Relaxed structures from a DFT study of the etch step CCl4(g) → CCl3 (near the surface, with no covalent bond to it) + Cl (on 1 Co and 1 Si) (CCl4 breaking its C-Cl bond) on bare CoSi2(111), ending in a Si-Co-Si trilayer

They can include metastable forms and reference structures, such as a clean host or a free molecule. Learned potentials proposed many of the starting structures, and made any amorphous part.

A slab (27 Co and 54 Si atoms), relaxed in r2SCAN+rVV10 with the first 27 atoms held:
81
Lattice="11.2586 0 0 -5.6293 9.7502 0 0 0 25" pbc="T T F"
Si 0 0 6
Si 3.753 0 6
Si 7.506 0 6
Si -1.876 3.25 6
Si 1.876 3.25 6
Si 5.629 3.25 6
Si -3.753 6.5 6
Si 0 6.5 6
Si 3.753 6.5 6
Co 0 2.167 6.766
Co 3.753 2.167 6.766
Co 7.506 2.167 6.766
Co -1.876 5.417 6.766
Co 1.876 5.417 6.766
Co 5.629 5.417 6.766
Co -3.753 8.667 6.766
Co 0 8.667 6.766
Co 3.753 8.667 6.766
Si 1.876 1.083 7.532
Si 5.629 1.083 7.532
Si 9.382 1.083 7.532
Si 0 4.333 7.532
Si 3.753 4.333 7.532
Si 7.506 4.333 7.532
Si -1.876 7.583 7.532
Si 1.876 7.583 7.532
Si 5.629 7.583 7.532
Si 0.005 2.163 9.042
Si 3.759 2.163 9.042
Si 7.511 2.163 9.041
Si -1.872 5.414 9.042
Si 1.882 5.413 9.043
Si 5.635 5.413 9.041
Si -3.748 8.663 9.041
Si 0.005 8.664 9.042
Si 3.759 8.664 9.042
Co 1.882 1.08 9.844
Co 5.634 1.08 9.845
Co 9.387 1.08 9.844
Co 0.005 4.33 9.844
Co 3.759 4.33 9.844
Co 7.51 4.33 9.844
Co -1.873 7.581 9.844
Co 1.882 7.581 9.844
Co 5.635 7.58 9.844
Si -1.872 3.247 10.635
Si 1.881 3.247 10.632
Si 5.634 3.247 10.637
Si -3.749 6.497 10.637
Si 0.005 6.498 10.633
Si 3.758 6.497 10.634
Si -5.625 9.747 10.635
Si -1.871 9.747 10.635
Si 1.881 9.747 10.635
Si 1.887 1.077 12.139
Si 5.64 1.077 12.139
Si 9.392 1.077 12.139
Si 0.01 4.327 12.139
Si 3.764 4.327 12.14
Si 7.516 4.327 12.138
Si -1.867 7.576 12.139
Si 1.887 7.577 12.139
Si 5.64 7.576 12.139
Co -1.867 3.245 12.931
Co 1.885 3.244 12.926
Co 5.639 3.245 12.933
Co -3.744 6.493 12.933
Co 0.009 6.494 12.928
Co 3.762 6.494 12.929
Co -5.62 9.745 12.93
Co -1.868 9.744 12.93
Co 1.886 9.744 12.931
Si 0.005 2.162 13.586
Si 3.76 2.163 13.586
Si 7.512 2.162 13.588
Si -1.871 5.413 13.588
Si 1.883 5.414 13.585
Si 5.634 5.414 13.589
Si -3.748 8.661 13.587
Si 0.007 8.663 13.586
Si 3.76 8.663 13.587

A slab (1 C, 4 Cl, 27 Co and 54 Si atoms, net moment 0.9 μB), relaxed in r2SCAN+rVV10 with the first 27 atoms held:
86
Lattice="11.2586 0 0 -5.6293 9.7502 0 0 0 25" pbc="T T F"
Si 0 0 6
Si 3.753 0 6
Si 7.506 0 6
Si -1.876 3.25 6
Si 1.876 3.25 6
Si 5.629 3.25 6
Si -3.753 6.5 6
Si 0 6.5 6
Si 3.753 6.5 6
Co 0 2.167 6.766
Co 3.753 2.167 6.766
Co 7.506 2.167 6.766
Co -1.876 5.417 6.766
Co 1.876 5.417 6.766
Co 5.629 5.417 6.766
Co -3.753 8.667 6.766
Co 0 8.667 6.766
Co 3.753 8.667 6.766
Si 1.876 1.083 7.532
Si 5.629 1.083 7.532
Si 9.382 1.083 7.532
Si 0 4.333 7.532
Si 3.753 4.333 7.532
Si 7.506 4.333 7.532
Si -1.876 7.583 7.532
Si 1.876 7.583 7.532
Si 5.629 7.583 7.532
Si 0.028 2.145 9.042
Si 3.755 2.162 9.033
Si 7.496 2.165 9.046
Si -1.888 5.424 9.048
Si 1.887 5.399 9.044
Si 5.632 5.416 9.033
Si -3.754 8.67 9.033
Si -0.006 8.675 9.044
Si 3.773 8.673 9.041
Co 9.397 1.089 9.829
Co 0.001 4.316 9.828
Co 3.763 4.324 9.837
Co 7.5 4.334 9.846
Co 1.883 7.584 9.831
Co 5.64 7.582 9.837
Co 1.903 1.067 9.864
Co 5.612 1.075 9.873
Co -1.882 7.605 9.871
Si 0.002 6.491 10.532
Si 7.517 0.006 10.581
Si 1.888 3.241 10.63
Si 5.633 3.248 10.649
Si 9.379 3.248 10.629
Si 3.774 6.489 10.613
Si 7.505 6.496 10.646
Si -5.619 9.747 10.638
Si 3.752 0.004 10.716
Si 9.399 1.089 12.119
Si 0.004 4.312 12.122
Si 3.771 4.33 12.121
Si 7.504 4.329 12.137
Si 1.955 7.556 12.119
Si 5.636 7.576 12.122
Si 1.897 1.071 12.161
Si 5.627 1.074 12.165
Si -1.877 7.602 12.162
Co 0.025 6.5 12.8
Co 0 0.012 12.935
Co -1.867 3.247 12.93
Co 1.868 3.245 12.928
Co 3.786 6.484 12.916
Co 1.898 9.736 12.86
Co 5.641 3.233 12.956
Co -3.734 6.499 12.951
Co 3.733 0.011 13.103
Si -1.858 5.406 13.529
Si 1.896 5.412 13.528
Si 0.095 8.615 13.497
Si -0.012 2.174 13.603
Si 7.529 2.158 13.567
Si 3.741 2.264 13.583
Si 5.644 5.408 13.616
Si -3.846 8.631 13.584
Si 3.766 8.655 13.579
Cl -1.016 9.214 15.254
Cl -0.45 5.061 16.635
Cl 1.607 7.12 16.699
C 0.264 6.38 17.445
Cl -0.751 7.366 18.394

A slab (1 C, 4 Cl, 27 Co and 54 Si atoms), relaxed in r2SCAN+rVV10 with the first 27 atoms held:
86
Lattice="11.2586 0 0 -5.6293 9.7502 0 0 0 25" pbc="T T F"
Si 0 0 6
Si 3.753 0 6
Si 7.506 0 6
Si -1.876 3.25 6
Si 1.876 3.25 6
Si 5.629 3.25 6
Si -3.753 6.5 6
Si 0 6.5 6
Si 3.753 6.5 6
Co 0 2.167 6.766
Co 3.753 2.167 6.766
Co 7.506 2.167 6.766
Co -1.876 5.417 6.766
Co 1.876 5.417 6.766
Co 5.629 5.417 6.766
Co -3.753 8.667 6.766
Co 0 8.667 6.766
Co 3.753 8.667 6.766
Si 1.876 1.083 7.532
Si 5.629 1.083 7.532
Si 9.382 1.083 7.532
Si 0 4.333 7.532
Si 3.753 4.333 7.532
Si 7.506 4.333 7.532
Si -1.876 7.583 7.532
Si 1.876 7.583 7.532
Si 5.629 7.583 7.532
Si -0.001 2.165 9.041
Si 3.757 2.164 9.048
Si 7.517 2.165 9.042
Si -1.871 5.413 9.038
Si 1.878 5.419 9.041
Si 5.638 5.419 9.042
Si -3.751 8.658 9.042
Si 0.008 8.658 9.043
Si 3.758 8.664 9.039
Co 1.875 1.077 9.841
Co 5.64 1.079 9.841
Co 9.387 1.079 9.848
Co 0.001 4.333 9.842
Co 3.758 4.337 9.841
Co 7.515 4.333 9.842
Co -1.872 7.575 9.842
Co 1.884 7.582 9.848
Co 5.632 7.582 9.848
Si -1.871 3.246 10.64
Si 1.879 3.248 10.615
Si 5.636 3.25 10.614
Si -3.75 6.498 10.64
Si 0.006 6.497 10.639
Si 3.758 6.502 10.646
Si -1.872 9.745 10.611
Si 1.885 9.746 10.644
Si 5.63 9.745 10.646
Si 1.878 1.072 12.138
Si 5.648 1.075 12.138
Si 9.393 1.075 12.143
Si 0.006 4.329 12.136
Si 3.764 4.336 12.137
Si 7.522 4.332 12.138
Si -1.867 7.571 12.137
Si 1.89 7.578 12.143
Si 5.638 7.578 12.143
Co -1.867 3.245 12.937
Co 1.884 3.246 12.899
Co 5.642 3.248 12.904
Co -3.743 6.495 12.937
Co 0.009 6.494 12.934
Co 3.761 6.495 12.948
Co -5.622 9.744 12.948
Co -1.867 9.743 12.896
Co 1.885 9.744 12.946
Si 3.76 2.164 13.533
Si 0.009 2.166 13.588
Si 7.51 2.165 13.588
Si -1.87 5.413 13.598
Si 1.881 5.409 13.588
Si 5.636 5.411 13.589
Si -3.743 8.666 13.59
Si 0.003 8.662 13.582
Si 3.758 8.663 13.606
Cl 2.053 1.349 16.804
Cl 3.592 3.805 16.842
Cl 4.948 1.243 16.881
C 3.515 2.134 17.436
Cl 3.47 2.136 19.203

A slab (1 C, 4 Cl, 27 Co and 54 Si atoms), relaxed in r2SCAN+rVV10 with the first 27 atoms held:
86
Lattice="11.2586 0 0 -5.6293 9.7502 0 0 0 25" pbc="T T F"
Si 0 0 6
Si 3.753 0 6
Si 7.506 0 6
Si -1.876 3.25 6
Si 1.876 3.25 6
Si 5.629 3.25 6
Si -3.753 6.5 6
Si 0 6.5 6
Si 3.753 6.5 6
Co 0 2.167 6.766
Co 3.753 2.167 6.766
Co 7.506 2.167 6.766
Co -1.876 5.417 6.766
Co 1.876 5.417 6.766
Co 5.629 5.417 6.766
Co -3.753 8.667 6.766
Co 0 8.667 6.766
Co 3.753 8.667 6.766
Si 1.876 1.083 7.532
Si 5.629 1.083 7.532
Si 9.382 1.083 7.532
Si 0 4.333 7.532
Si 3.753 4.333 7.532
Si 7.506 4.333 7.532
Si -1.876 7.583 7.532
Si 1.876 7.583 7.532
Si 5.629 7.583 7.532
Si 0.011 2.166 9.04
Si 3.752 2.167 9.04
Si 7.511 2.167 9.045
Si -1.87 5.412 9.041
Si 1.882 5.406 9.041
Si 5.634 5.413 9.04
Si -3.747 8.665 9.041
Si 0.002 8.661 9.045
Si 3.762 8.662 9.045
Co 1.881 1.081 9.846
Co 5.629 1.083 9.84
Co 9.393 1.084 9.841
Co 0.006 4.329 9.846
Co 3.757 4.329 9.845
Co 7.511 4.332 9.845
Co -1.873 7.578 9.845
Co 1.882 7.573 9.84
Co 5.637 7.579 9.845
Si -1.871 3.25 10.637
Si 1.881 3.246 10.645
Si 5.633 3.25 10.636
Si -3.748 6.496 10.641
Si 0.003 6.494 10.636
Si 3.76 6.495 10.636
Si -5.621 9.745 10.636
Si -1.874 9.745 10.635
Si 1.881 9.747 10.596
Si 1.887 1.078 12.141
Si 5.633 1.081 12.137
Si 9.401 1.081 12.138
Si 0.012 4.326 12.141
Si 3.762 4.325 12.14
Si 7.517 4.33 12.139
Si -1.868 7.575 12.139
Si 1.888 7.567 12.138
Si 5.644 7.574 12.139
Co -1.866 3.245 12.934
Co 1.886 3.244 12.942
Co 5.638 3.244 12.932
Co -3.744 6.494 12.939
Co 0.01 6.493 12.933
Co 3.763 6.492 12.932
Co -5.618 9.744 12.933
Co -1.868 9.745 12.932
Co 1.886 9.744 12.876
Si 0.005 2.162 13.601
Si 3.76 2.162 13.599
Si 7.512 2.16 13.563
Si -1.871 5.413 13.595
Si 1.884 5.413 13.6
Si 5.637 5.413 13.594
Si -3.746 8.662 13.595
Si 0.008 8.663 13.562
Si 3.758 8.663 13.562
Cl 6.047 0.778 16.781
Cl 8.945 0.831 16.785
Cl 1.912 8.045 16.782
C 1.881 9.717 17.374
Cl 1.879 9.717 19.143

A slab (1 C, 4 Cl, 27 Co and 54 Si atoms), relaxed in r2SCAN+rVV10 with the first 27 atoms held:
86
Lattice="11.2586 0 0 -5.6293 9.7502 0 0 0 25" pbc="T T F"
Si 0 0 6
Si 3.753 0 6
Si 7.506 0 6
Si -1.876 3.25 6
Si 1.876 3.25 6
Si 5.629 3.25 6
Si -3.753 6.5 6
Si 0 6.5 6
Si 3.753 6.5 6
Co 0 2.167 6.766
Co 3.753 2.167 6.766
Co 7.506 2.167 6.766
Co -1.876 5.417 6.766
Co 1.876 5.417 6.766
Co 5.629 5.417 6.766
Co -3.753 8.667 6.766
Co 0 8.667 6.766
Co 3.753 8.667 6.766
Si 1.876 1.083 7.532
Si 5.629 1.083 7.532
Si 9.382 1.083 7.532
Si 0 4.333 7.532
Si 3.753 4.333 7.532
Si 7.506 4.333 7.532
Si -1.876 7.583 7.532
Si 1.876 7.583 7.532
Si 5.629 7.583 7.532
Si -0.001 2.165 9.042
Si 3.758 2.164 9.048
Si 7.517 2.164 9.042
Si -1.871 5.414 9.039
Si 1.878 5.418 9.042
Si 5.638 5.418 9.042
Si -3.75 8.659 9.042
Si 0.008 8.658 9.042
Si 3.759 8.664 9.039
Co 1.876 1.078 9.841
Co 5.64 1.077 9.842
Co 9.388 1.078 9.848
Co 0.001 4.333 9.842
Co 3.757 4.336 9.841
Co 7.515 4.332 9.842
Co -1.871 7.576 9.842
Co 1.884 7.581 9.848
Co 5.633 7.581 9.847
Si -1.871 3.245 10.64
Si 1.879 3.249 10.618
Si 5.636 3.249 10.613
Si -3.749 6.497 10.638
Si 0.007 6.498 10.64
Si 3.759 6.5 10.646
Si -1.873 9.746 10.613
Si 1.885 9.745 10.645
Si 5.631 9.745 10.644
Si 1.88 1.074 12.137
Si 5.649 1.073 12.139
Si 9.394 1.076 12.143
Si 0.006 4.33 12.137
Si 3.763 4.335 12.137
Si 7.522 4.329 12.136
Si -1.865 7.572 12.137
Si 1.889 7.578 12.143
Si 5.638 7.578 12.141
Co -1.867 3.245 12.938
Co 1.882 3.246 12.907
Co 5.641 3.245 12.899
Co -3.743 6.494 12.934
Co 0.009 6.495 12.937
Co 3.763 6.494 12.947
Co -5.619 9.745 12.944
Co -1.867 9.743 12.899
Co 1.888 9.744 12.945
Si 3.758 2.165 13.538
Si 0.008 2.164 13.59
Si 7.51 2.166 13.589
Si -1.87 5.413 13.597
Si 1.883 5.411 13.59
Si 5.638 5.411 13.585
Si -3.743 8.663 13.584
Si 0.003 8.665 13.588
Si 3.761 8.662 13.604
Cl 5.403 1.161 16.771
Cl 2.508 1.212 16.891
Cl 4.002 3.696 16.862
C 3.995 2.015 17.434
Cl 4.069 1.993 19.2
